Relaxed structures from a DFT study of a free-standing 0.65 nm diameter [001] nanowire of CuAl2 (I4/mcm); 11 atoms per repeat

They can include metastable forms, forms that only their symmetry keeps from distorting, and reference structures, such as a clean host or a free molecule. Many lattices were held, and may come from another functional.

A wire (7 Al and 4 Cu atoms), relaxed in PBEsol:
11
Lattice="4.7938 0 0 0 17.5 0 0 -8.75 15.1554" pbc="T F F"
Al 0 6.331 5.246
Cu 1.217 4.251 5.931
Cu 3.576 4.251 5.931
Al 2.397 6.46 6.158
Al 0 2.319 6.695
Al 2.397 3.045 7.845
Al 0 5.109 7.922
Al 2.397 5.973 8.749
Al 0 2.135 9.265
Cu 1.21 4.126 9.807
Cu 3.584 4.126 9.807

A wire (7 Al and 4 Cu atoms), relaxed in r2SCAN:
11
Lattice="4.7938 0 0 0 17.5 0 0 -8.75 15.1554" pbc="T F F"
Al 0 6.349 5.303
Cu 1.224 4.294 6.011
Cu 3.57 4.294 6.011
Al 2.397 6.531 5.971
Al 0 2.354 6.715
Al 2.397 2.973 7.895
Al 0 5.054 7.982
Al 2.397 5.839 8.523
Al 0 2.171 9.262
Cu 1.214 4.133 9.841
Cu 3.58 4.134 9.841
